Relaxed structures: CaV2Ga4

Films of CaV2Ga4 with (101) faces were cut to different thicknesses. Each has the bulk's composition, and bare surfaces. Indices refer to the conventional cell of the ordered crystal (I4/mmm). The in-plane lattice was held at the bulk's, and all atoms relaxed.

The (101) surface of CaV2Ga4 (I4/mmm), 4.0 Å film, relaxed in r2SCAN:
7
Lattice="5.3582 0.0015 0 -1.2341 5.2142 0 0 0 15.4203" pbc="T T F"
Ga 0.26 1.526 6.416
Ga 2.7 4.611 6.416
V -0.07 4.294 6.892
Ca 2.888 1.955 7.71
V -0.747 4.829 8.528
Ga 0.157 2.383 9.004
Ga 1.842 4.513 9.004

The (101) surface of CaV2Ga4 (I4/mmm), 4.0 Å film, relaxed in PBEsol:
7
Lattice="5.3216 0 0 -1.2271 5.1782 0 0 0 15.4203" pbc="T T F"
Ga 0.259 1.529 6.41
Ga 2.666 4.573 6.41
V -0.071 4.264 6.893
Ca 2.867 1.941 7.71
V -0.743 4.796 8.527
Ga 0.154 2.352 9.011
Ga 1.842 4.486 9.011

The (101) surface of CaV2Ga4 (I4/mmm), 8.1 Å film, relaxed in r2SCAN:
14
Lattice="5.3582 0.0015 0 -1.2341 5.2142 0 0 0 19.4615" pbc="T T F"
Ga 0.156 1.585 6.442
Ga 2.618 4.699 6.442
V -0.1 4.317 6.909
Ca 2.747 2.066 7.567
V -1.025 5.049 8.711
Ga -0.034 2.558 8.924
Ga 1.627 4.659 8.924
Ga 1.678 1.205 10.538
Ga 3.339 3.305 10.538
V 4.33 0.815 10.751
Ca 0.557 3.798 11.894
V 3.404 1.546 12.552
Ga 0.687 1.165 13.019
Ga 3.149 4.278 13.019

The (101) surface of CaV2Ga4 (I4/mmm), 8.1 Å film, relaxed in PBEsol:
14
Lattice="5.3216 0 0 -1.2271 5.1782 0 0 0 19.4615" pbc="T T F"
Ga 0.159 1.61 6.435
Ga 2.564 4.652 6.435
V -0.129 4.31 6.943
Ca 2.729 2.05 7.612
V -1.023 5.017 8.701
Ga -0.034 2.535 8.93
Ga 1.62 4.627 8.93
Ga 1.66 1.195 10.531
Ga 3.315 3.287 10.531
V 4.303 0.805 10.76
Ca 0.552 3.772 11.85
V 3.41 1.512 12.518
Ga 0.716 1.17 13.026
Ga 3.122 4.211 13.026

The (101) surface of CaV2Ga4 (I4/mmm), 12.1 Å film, relaxed in r2SCAN:
21
Lattice="5.3582 0.0015 0 -1.2341 5.2142 0 0 0 23.5027" pbc="T T F"
Ga 0.133 1.581 6.426
Ga 2.617 4.721 6.426
V -0.093 4.312 6.902
Ca 2.727 2.082 7.507
V -1.06 5.077 8.708
Ga -0.089 2.565 8.91
Ga 1.608 4.71 8.91
Ga 1.636 1.273 10.52
Ga 3.262 3.33 10.52
V 4.276 0.857 10.79
Ca 0.417 3.909 11.751
V 3.15 1.748 12.713
Ga 0.432 1.33 12.982
Ga 2.93 4.488 12.982
Ga 2.157 0.038 14.593
Ga 4.585 3.108 14.593
V 1.894 2.741 14.795
Ca 4.7 0.522 15.996
V 0.927 3.506 16.601
Ga 1.935 1.022 17.077
Ga 3.576 3.097 17.077

The (101) surface of CaV2Ga4 (I4/mmm), 12.1 Å film, relaxed in PBEsol:
21
Lattice="5.3216 0 0 -1.2271 5.1782 0 0 0 23.5027" pbc="T T F"
Ga 0.106 1.661 6.421
Ga 2.502 4.692 6.421
V -0.199 4.365 6.999
Ca 2.683 2.087 7.596
V -1.07 5.054 8.722
Ga -0.091 2.554 8.951
Ga 1.589 4.678 8.951
Ga 1.627 1.269 10.545
Ga 3.235 3.303 10.545
V 4.257 0.842 10.763
Ca 0.413 3.881 11.751
V 3.118 1.742 12.74
Ga 0.427 1.315 12.958
Ga 2.913 4.46 12.958
Ga 2.145 0.031 14.552
Ga 4.559 3.084 14.552
V 1.896 2.709 14.781
Ca 4.692 0.497 15.907
V 1.026 3.397 16.503
Ga 1.948 0.923 17.081
Ga 3.646 3.07 17.081
